Relaxed structures from a DFT study of an O vacancy holding one H in amorphous InGaZnO4 of low density (5.53 g/cm³)

They can include metastable forms and reference structures, such as a clean host or a free molecule. Learned potentials proposed many of the starting structures, and made any amorphous part.

A periodic cell (Ga24HIn24O95Zn24, charge +1), relaxed in r2SCAN:
168
Lattice="12.9385 0 0 0 12.9385 0 0 0 12.9385" pbc="T T T"
O 10.405 4.205 0.103
O 4.827 4.998 0.07
O 0.975 8.115 0.304
Ga 7.432 11.169 0.349
O 3.975 9.881 0.519
Ga 3.06 0.529 0.594
O 9.668 7.179 0.605
Ga 9.429 0.363 0.846
O 5.609 2.107 0.76
O 7.472 4.975 0.828
O 2.185 5.227 0.849
O 1.258 0.016 0.857
Zn 0.593 1.778 1.002
O 2.734 2.333 1.23
O 11.283 0.127 1.325
O 12.788 3.437 1.404
O 5.598 7.55 1.356
In 12.764 11.432 1.375
Zn 6.133 3.758 1.6
Zn 10.723 8.276 1.607
O 4.262 12.611 1.623
In 4.039 6.16 1.661
O 1.65 10.23 1.698
O 7.746 12.864 1.69
O 7.039 10.301 1.954
In 10.806 3.553 2.055
Ga 0.855 4.813 2.117
In 8.546 6.213 2.142
O 11.844 9.591 2.17
In 5.859 0.808 2.441
In 1.029 8.226 2.395
In 3.591 10.792 2.408
O 9.703 1.84 2.536
O 12.885 6.365 2.539
Ga 6.33 8.753 2.607
O 4.571 4.385 2.825
Ga 3.208 3.04 2.925
O 2.896 7.339 2.916
O 9.169 4.469 3.091
Zn 10.993 0.295 3.266
O 6.801 2.665 3.266
O 10.24 7.206 3.311
Zn 7.939 11.591 3.258
O 7.415 7.461 3.415
O 1.723 3.951 3.528
Ga 8.577 2.817 3.69
O 4.913 9.456 3.669
O 12.536 11.735 3.657
O 4.244 1.779 3.79
O 11.766 4.241 3.828
Ga 11.589 6.083 3.899
Ga 12.066 9.984 4.007
O 6.409 12.607 4.149
O 0.564 8.878 4.294
O 3.554 11.761 4.281
Zn 3.934 7.812 4.411
O 9.611 12.391 4.361
O 1.507 1.18 4.51
Zn 9.096 8.391 4.451
O 8.054 10.077 4.567
In 0.242 2.917 4.716
In 5.54 3.577 4.739
Ga 3.238 0.556 4.824
O 11.757 1.331 4.849
Zn 5.32 11.014 4.856
O 10.754 9.687 5.245
Zn 6.987 6.674 5.301
O 8.716 2.282 5.487
O 7.091 4.758 5.478
In 0.218 12.678 5.481
O 12.1 6.509 5.604
Ga 9.289 10.987 5.576
O 3.728 3.821 5.72
O 5.182 7.158 5.702
Zn 0.72 7.691 5.784
In 6.874 0.589 5.954
O 8.626 7.34 6.021
In 10.174 0.834 6.149
O 2.577 7.101 6.182
Zn 2.663 5.221 6.307
O 5.937 2.305 6.48
O 12.917 3.888 6.553
O 1.546 11.489 6.602
O 5.688 11.774 6.68
O 8.511 12.552 6.724
O 11.47 11.954 6.769
H 4.82 12.179 6.835
In 8.22 3.841 6.94
Ga 11.795 5.336 6.969
Ga 4.185 7.542 7.18
O 0.288 8.814 7.277
O 9.181 10.117 7.33
O 0.64 0.946 7.417
O 4.116 9.373 7.4
In 11.437 9.862 7.38
In 2.657 0.168 7.463
In 4.146 2.847 7.532
Ga 8.835 8.254 7.529
O 10.158 4.751 7.607
In 2.011 9.947 7.812
Zn 12.559 2.554 7.878
O 10.907 1.502 8.027
O 2.58 4.382 8.088
O 10.562 8.041 8.23
Zn 8.244 11.479 8.31
O 12.768 5.963 8.425
O 8.104 2.399 8.54
O 7.424 8.069 8.685
In 12.278 12.707 8.681
O 7.762 5.004 8.832
O 4.509 6.697 8.829
Ga 4.836 10.348 8.835
O 3.331 11.471 8.917
O 3.285 1.544 8.965
O 5.25 3.815 9.05
Zn 0.283 7.74 8.971
Ga 1.12 4.878 9.094
O 2.085 8.428 9.21
O 12.476 10.658 9.16
Zn 6.484 6.428 9.277
O 6.507 11.053 9.323
Ga 9.577 5.03 9.382
Ga 6.879 3.239 9.646
O 0.253 3.328 9.644
In 9.615 1.485 9.739
Zn 3.756 4.779 9.784
O 8.556 12.558 9.884
O 0.926 0.007 10.141
Ga 3.522 7.787 10.1
Ga 10.522 8.136 10.087
O 2.156 5.843 10.318
O 4.871 9.131 10.25
O 11.044 0.093 10.449
O 6.272 1.432 10.42
O 10.107 3.507 10.393
In 7.431 9.172 10.395
In 1.677 1.921 10.464
O 9.916 6.432 10.532
O 9.507 9.628 10.469
Ga 6.813 12.563 10.456
O 12.286 8.332 10.635
Zn 4.426 1.724 10.661
Zn 2.539 11.903 10.69
Ga 12.892 10.076 10.897
O 3.208 3.265 11.075
O 6.357 6.92 11.235
Zn 10.052 11.422 11.218
O 7.176 3.933 11.34
O 1.733 10.302 11.396
In 11.922 3.603 11.554
Zn 12.542 0.059 11.73
O 3.222 0.518 11.691
O 12.499 5.547 11.862
O 0.115 1.941 12.004
O 3.297 7.676 11.952
In 1.4 6.423 12.168
O 12.114 11.128 12.215
O 6.432 12.344 12.203
Zn 8.789 3.517 12.321
Ga 6.47 5.413 12.252
O 7.021 9.602 12.293
O 8.838 1.565 12.427
Zn 10.71 6.125 12.369
Zn 6.881 1.327 12.549
In 5.249 8.544 12.456
Zn 3.403 3.693 12.908
Ga 2.302 9.392 12.885
O 9.207 11.61 12.917

A periodic cell (Ga24HIn24O95Zn24, charge +1), relaxed in HSE06:
168
Lattice="12.9385 0 0 0 12.9385 0 0 0 12.9385" pbc="T T T"
O 10.416 4.193 0.098
O 4.824 4.978 0.095
O 1.004 8.09 0.311
Ga 7.429 11.147 0.342
O 3.971 9.863 0.51
Ga 3.058 0.519 0.589
O 9.689 7.163 0.625
O 5.628 2.092 0.794
O 7.46 4.982 0.848
O 1.254 0.015 0.855
Ga 9.419 0.343 0.858
O 2.186 5.221 0.855
Zn 0.62 1.796 0.985
O 2.74 2.323 1.233
O 11.26 0.096 1.341
O 12.786 3.432 1.424
O 5.572 7.542 1.357
In 12.764 11.434 1.375
Zn 6.141 3.746 1.626
Zn 10.731 8.276 1.628
O 4.262 12.604 1.614
In 4.045 6.133 1.68
O 1.65 10.221 1.685
O 7.742 12.848 1.704
O 7.052 10.272 1.94
In 10.805 3.552 2.051
Ga 0.855 4.806 2.125
In 8.556 6.21 2.14
O 11.847 9.608 2.169
In 1.057 8.214 2.393
In 3.583 10.791 2.382
In 5.856 0.797 2.454
O 12.905 6.366 2.549
O 9.715 1.853 2.554
Ga 6.325 8.738 2.595
O 4.574 4.369 2.844
Ga 3.214 3.031 2.929
O 2.905 7.315 2.917
O 9.172 4.471 3.079
Zn 10.998 0.294 3.276
O 6.81 2.651 3.299
O 10.251 7.201 3.32
Zn 7.928 11.572 3.257
O 7.415 7.448 3.4
O 1.723 3.93 3.526
O 4.905 9.458 3.643
Ga 8.59 2.825 3.703
O 12.552 11.736 3.667
O 4.232 1.763 3.794
O 11.774 4.246 3.813
Ga 11.605 6.084 3.898
Ga 12.091 9.986 4.001
O 6.393 12.589 4.149
O 0.576 8.866 4.277
O 3.523 11.757 4.251
Zn 3.934 7.823 4.409
O 9.618 12.405 4.38
O 1.492 1.184 4.534
Zn 9.1 8.378 4.457
O 8.101 10.076 4.552
In 0.229 2.915 4.709
Ga 3.218 0.545 4.822
In 5.552 3.55 4.761
Zn 5.27 11.014 4.845
O 11.759 1.331 4.859
O 10.789 9.698 5.25
Zn 6.984 6.66 5.3
O 8.754 2.329 5.5
O 7.076 4.746 5.519
In 0.208 12.681 5.49
O 12.112 6.497 5.603
Ga 9.323 10.986 5.565
O 3.76 3.825 5.743
O 5.187 7.182 5.701
Zn 0.719 7.699 5.788
In 6.84 0.549 5.955
O 8.605 7.358 6.034
In 10.162 0.843 6.136
O 2.585 7.099 6.184
Zn 2.676 5.217 6.319
O 5.912 2.253 6.472
O 12.899 3.878 6.541
O 1.527 11.488 6.611
O 5.642 11.765 6.674
O 8.496 12.577 6.713
O 11.463 11.959 6.774
H 4.787 12.195 6.805
In 8.25 3.858 6.95
Ga 11.803 5.334 6.971
Ga 4.19 7.548 7.176
O 0.293 8.831 7.278
O 9.186 10.137 7.317
O 0.633 0.931 7.431
O 4.116 9.378 7.396
In 11.446 9.875 7.379
In 2.641 0.165 7.458
In 4.154 2.841 7.537
Ga 8.833 8.281 7.529
O 10.163 4.771 7.618
In 2.027 9.945 7.79
Zn 12.564 2.547 7.87
O 10.903 1.5 8.006
O 2.577 4.378 8.091
O 10.555 8.075 8.229
Zn 8.253 11.504 8.295
O 12.788 5.968 8.411
O 8.108 2.43 8.549
O 7.443 8.091 8.708
In 12.269 12.708 8.68
O 7.766 5.017 8.841
O 4.512 6.711 8.823
Ga 4.835 10.368 8.82
O 3.271 1.546 8.949
O 3.323 11.472 8.907
Zn 0.288 7.752 8.972
O 5.245 3.796 9.058
Ga 1.12 4.878 9.098
O 2.096 8.439 9.194
O 12.433 10.674 9.17
Zn 6.498 6.455 9.3
O 6.506 11.08 9.311
Ga 9.574 5.035 9.392
O 0.256 3.328 9.637
In 9.625 1.498 9.7
Ga 6.88 3.253 9.657
Zn 3.748 4.776 9.777
O 8.558 12.587 9.867
O 0.917 0.019 10.14
Ga 3.538 7.814 10.081
Ga 10.51 8.155 10.081
O 4.888 9.148 10.229
O 2.147 5.834 10.324
O 11.039 0.118 10.436
O 6.267 1.438 10.43
O 10.119 3.504 10.386
In 7.419 9.23 10.381
Ga 6.826 12.585 10.449
In 1.672 1.924 10.454
O 9.933 6.442 10.525
O 9.493 9.642 10.467
Zn 4.413 1.716 10.641
O 12.272 8.35 10.625
Zn 2.524 11.902 10.68
Ga 12.878 10.089 10.895
O 3.193 3.255 11.073
Zn 10.056 11.437 11.219
O 7.189 3.943 11.346
O 6.319 6.895 11.255
O 1.716 10.302 11.395
In 11.924 3.609 11.545
Zn 12.536 0.074 11.719
O 3.219 0.511 11.69
O 12.514 5.536 11.871
O 3.297 7.689 11.921
O 0.117 1.96 11.996
In 1.414 6.407 12.171
O 12.113 11.143 12.213
O 6.449 12.326 12.188
Zn 8.796 3.497 12.327
Ga 6.461 5.398 12.273
O 7.003 9.587 12.281
Zn 10.711 6.116 12.362
O 8.826 1.56 12.472
In 5.245 8.523 12.454
Zn 6.877 1.299 12.569
Zn 3.391 3.69 12.905
Ga 2.302 9.382 12.868
O 9.193 11.604 12.911

A periodic cell (Ga24HIn24O95Zn24, charge +1), relaxed in r2SCAN:
168
Lattice="12.9385 0 0 0 12.9385 0 0 0 12.9385" pbc="T T T"
O 9.153 11.663 0.018
O 10.461 4.253 0.088
O 1.017 8.085 0.296
Ga 7.359 11.194 0.331
O 3.997 10.051 0.356
Ga 3.013 0.473 0.623
O 9.753 7.215 0.576
O 5.665 2.227 0.77
O 7.421 5.142 0.844
O 2.19 5.247 0.866
Ga 9.361 0.399 0.959
Zn 0.69 1.869 1.004
O 1.266 0.076 1.091
O 2.816 2.338 1.147
O 11.287 0.164 1.233
O 12.817 3.496 1.345
O 5.525 7.597 1.324
In 12.889 11.384 1.42
In 4.041 6.117 1.494
Zn 10.84 8.258 1.591
Zn 6.337 3.837 1.712
O 1.763 10.182 1.678
O 7.692 12.834 1.78
O 6.648 10.353 1.909
In 10.838 3.542 2.019
O 4.037 12.739 1.985
Ga 0.878 4.865 2.104
In 8.619 6.274 2.113
O 11.952 9.559 2.188
In 1.078 8.218 2.398
In 3.788 10.591 2.373
In 5.941 0.907 2.49
O 12.88 6.39 2.549
O 9.741 1.826 2.562
O 4.654 4.429 2.736
Ga 6.264 8.704 2.663
Ga 3.274 3.154 2.808
O 2.904 7.254 2.829
O 9.2 4.485 2.999
Zn 11.066 0.295 3.256
O 6.887 2.713 3.297
O 10.282 7.204 3.297
Zn 7.585 11.506 3.309
O 7.429 7.463 3.39
O 1.752 3.938 3.481
O 12.577 11.737 3.634
O 4.256 1.846 3.694
Ga 8.672 2.871 3.749
Ga 3.176 0.318 3.819
O 11.804 4.218 3.811
O 4.831 9.289 3.781
Ga 11.607 6.057 3.905
Ga 12.132 9.977 4.023
O 3.334 11.515 4.24
O 6.209 12.622 4.177
O 0.653 8.905 4.313
O 1.622 1.088 4.389
Zn 3.875 7.508 4.387
Zn 9.157 8.386 4.423
O 8.161 10.074 4.436
O 9.716 12.474 4.429
In 0.31 2.877 4.657
O 11.857 1.329 4.827
In 5.55 3.516 4.791
O 10.802 9.703 5.227
Zn 6.999 6.638 5.301
Zn 4.585 10.559 5.41
O 9.051 2.537 5.503
O 7.103 4.712 5.499
Ga 9.316 11.018 5.502
In 0.306 12.684 5.472
O 12.119 6.52 5.6
O 3.736 3.882 5.719
O 5.167 7.006 5.677
Zn 0.742 7.704 5.795
O 8.653 7.335 5.968
In 6.463 0.21 6.148
In 10.161 0.851 6.119
O 2.52 6.923 6.115
Zn 2.31 4.999 6.328
O 5.818 2.13 6.432
O 0.23 3.975 6.493
O 1.703 11.541 6.585
O 8.403 12.595 6.686
O 11.537 11.993 6.787
In 8.367 3.92 6.938
O 5.251 11.62 6.895
Ga 11.919 5.362 6.985
Ga 4.102 7.405 7.112
O 4.056 9.298 7.112
O 9.214 10.15 7.247
O 0.646 1.021 7.263
O 0.277 8.845 7.288
In 11.434 9.916 7.387
Ga 8.861 8.27 7.474
In 4.25 3.03 7.55
O 10.326 4.739 7.648
Zn 12.64 2.612 7.838
In 2.045 9.876 7.76
In 2.413 0.03 7.91
O 10.954 1.538 8.015
O 2.621 4.356 8.164
O 10.575 8.079 8.214
Zn 8.33 11.518 8.303
O 12.887 5.968 8.444
O 8.107 2.477 8.507
Ga 4.96 10.523 8.492
O 7.459 8.023 8.596
O 3.456 1.543 8.749
In 12.237 12.786 8.719
O 7.884 5.084 8.751
O 4.532 6.734 8.787
O 3.256 11.265 8.944
O 5.363 4.022 9.044
Zn 0.268 7.775 9.025
O 2.135 8.302 9.111
Ga 1.189 4.864 9.189
Zn 6.486 6.409 9.167
O 12.393 10.744 9.2
O 6.689 10.939 9.197
Ga 9.647 5.08 9.39
In 9.577 1.535 9.67
O 0.312 3.279 9.668
Ga 6.937 3.325 9.683
O 1.184 0.049 9.777
H 5.06 12.699 9.808
O 8.444 12.664 9.903
Zn 3.832 4.711 9.966
Ga 3.65 7.914 10.021
O 4.942 9.262 10.026
Ga 10.467 8.216 10.071
In 7.311 9.165 10.287
O 10.147 3.519 10.39
O 2.246 5.712 10.431
O 9.418 9.694 10.39
Ga 6.594 12.578 10.356
O 10.982 0.141 10.489
Zn 4.497 1.407 10.451
O 9.957 6.485 10.531
O 6.409 1.696 10.578
In 1.694 1.873 10.614
O 12.229 8.409 10.634
Zn 2.582 11.774 10.728
Ga 12.8 10.164 10.932
O 3.379 3.028 11.051
Zn 9.733 11.512 11.131
O 6.371 7.047 11.163
O 7.362 4.183 11.283
O 1.668 10.251 11.361
In 11.964 3.606 11.552
O 3.184 0.394 11.742
O 12.554 5.556 11.769
O 3.353 7.791 11.878
O 0.061 1.847 12.021
Zn 11.945 0.171 12.179
Ga 6.518 5.55 12.206
In 1.47 6.39 12.189
O 7.057 9.645 12.244
O 6.437 12.418 12.194
Zn 8.868 3.561 12.264
Zn 10.795 6.17 12.325
O 12.168 11.171 12.333
In 5.286 8.626 12.434
Zn 6.921 1.382 12.488
O 8.86 1.648 12.583
O 4.805 5.06 12.736
Zn 4.086 3.268 12.829
Ga 2.323 9.37 12.828

A periodic cell (Ga24HIn24O95Zn24, charge +1), relaxed in HSE06:
168
Lattice="12.9385 0 0 0 12.9385 0 0 0 12.9385" pbc="T T T"
O 9.142 11.656 0.009
O 10.467 4.238 0.083
O 1.064 8.047 0.292
Ga 7.362 11.165 0.31
O 4.004 9.991 0.385
Ga 2.995 0.465 0.636
O 9.758 7.199 0.596
O 5.654 2.202 0.789
O 7.415 5.133 0.86
O 2.188 5.243 0.883
Ga 9.346 0.386 0.96
Zn 0.694 1.88 1.002
O 1.248 0.076 1.098
O 11.261 0.146 1.235
O 2.807 2.327 1.172
O 5.519 7.565 1.333
O 12.812 3.493 1.376
In 12.887 11.379 1.417
In 4.039 6.089 1.529
Zn 10.829 8.26 1.615
Zn 6.322 3.82 1.717
O 1.751 10.168 1.66
O 7.687 12.838 1.786
O 6.719 10.315 1.889
In 10.837 3.551 2.019
O 4.02 12.724 1.986
Ga 0.876 4.856 2.12
In 8.619 6.267 2.112
O 11.951 9.569 2.183
In 1.091 8.204 2.385
In 3.744 10.586 2.37
In 5.935 0.895 2.499
O 9.756 1.842 2.572
O 12.896 6.39 2.561
Ga 6.269 8.692 2.643
Ga 3.27 3.139 2.838
O 4.649 4.408 2.757
O 2.913 7.253 2.829
O 9.202 4.487 2.993
Zn 11.075 0.301 3.256
O 6.897 2.7 3.307
O 10.285 7.199 3.305
Zn 7.584 11.489 3.296
O 7.436 7.459 3.377
O 1.746 3.925 3.498
O 12.594 11.738 3.637
O 4.252 1.822 3.7
O 4.841 9.312 3.745
Ga 3.156 0.313 3.825
Ga 8.685 2.875 3.751
O 11.805 4.229 3.8
Ga 11.616 6.064 3.907
Ga 12.153 9.98 4.013
O 3.32 11.511 4.229
O 6.205 12.605 4.17
O 0.66 8.891 4.289
O 1.621 1.094 4.418
Zn 3.88 7.564 4.384
Zn 9.158 8.384 4.428
O 8.196 10.085 4.434
O 9.737 12.483 4.441
In 0.289 2.894 4.677
O 11.863 1.332 4.834
In 5.588 3.496 4.797
O 10.834 9.711 5.228
Zn 7.011 6.631 5.295
Zn 4.604 10.595 5.386
O 9.06 2.554 5.508
O 7.108 4.706 5.525
Ga 9.355 11.019 5.492
In 0.296 12.691 5.481
O 12.128 6.506 5.604
O 3.789 3.874 5.716
O 5.184 7.041 5.663
Zn 0.727 7.713 5.793
O 8.642 7.362 5.981
In 6.476 0.207 6.127
In 10.158 0.861 6.108
O 2.552 6.99 6.106
Zn 2.481 5.09 6.326
O 5.82 2.108 6.419
O 0.128 3.928 6.513
O 1.697 11.557 6.589
O 8.403 12.624 6.674
O 11.537 11.99 6.79
O 5.274 11.634 6.88
In 8.374 3.923 6.953
Ga 11.904 5.353 6.989
Ga 4.149 7.463 7.101
O 4.064 9.338 7.089
O 9.225 10.173 7.238
O 0.613 0.997 7.291
O 0.288 8.868 7.283
In 11.445 9.928 7.388
In 4.262 3.002 7.54
Ga 8.867 8.301 7.476
O 10.296 4.775 7.659
In 2.06 9.885 7.734
In 2.376 0.035 7.926
Zn 12.607 2.592 7.854
O 10.926 1.516 8.012
O 2.618 4.351 8.128
O 10.576 8.115 8.216
Zn 8.329 11.548 8.279
O 12.893 5.972 8.429
O 8.105 2.497 8.521
Ga 4.96 10.562 8.473
O 7.489 8.038 8.621
O 3.46 1.529 8.716
In 12.22 12.781 8.723
O 7.863 5.081 8.772
O 4.546 6.757 8.761
O 3.248 11.276 8.929
O 5.34 3.984 9.047
Zn 0.281 7.783 9.017
O 2.151 8.323 9.088
Ga 1.185 4.851 9.154
Zn 6.497 6.438 9.192
O 12.371 10.757 9.21
O 6.69 10.979 9.18
Ga 9.625 5.088 9.402
In 9.574 1.542 9.657
O 0.317 3.276 9.672
Ga 6.925 3.327 9.693
O 1.173 0.061 9.789
H 5.044 12.682 9.823
O 8.445 12.686 9.892
Zn 3.806 4.677 9.952
Ga 3.671 7.943 9.988
O 4.964 9.279 9.969
Ga 10.461 8.233 10.068
In 7.293 9.218 10.264
Zn 4.477 1.394 10.436
O 10.148 3.52 10.383
O 2.229 5.683 10.417
O 9.404 9.7 10.394
Ga 6.599 12.598 10.353
O 10.977 0.16 10.49
O 9.968 6.495 10.524
O 6.392 1.689 10.581
In 1.668 1.867 10.64
O 12.225 8.425 10.62
Zn 2.576 11.773 10.722
Ga 12.802 10.17 10.933
O 3.354 3.005 11.057
Zn 9.72 11.527 11.119
O 6.339 7.014 11.184
O 7.353 4.167 11.297
O 1.668 10.248 11.366
In 11.957 3.617 11.537
O 3.164 0.389 11.758
O 12.56 5.546 11.794
O 3.37 7.796 11.831
O 0.043 1.867 12.028
Zn 11.93 0.176 12.187
Ga 6.505 5.524 12.226
In 1.486 6.352 12.185
O 7.027 9.626 12.221
O 6.447 12.397 12.183
Zn 8.87 3.542 12.268
Zn 10.785 6.162 12.322
O 12.186 11.178 12.336
In 5.291 8.574 12.446
Zn 6.905 1.361 12.497
O 8.838 1.641 12.606
Zn 4.065 3.248 12.839
O 4.806 5.03 12.787
Ga 2.336 9.346 12.809
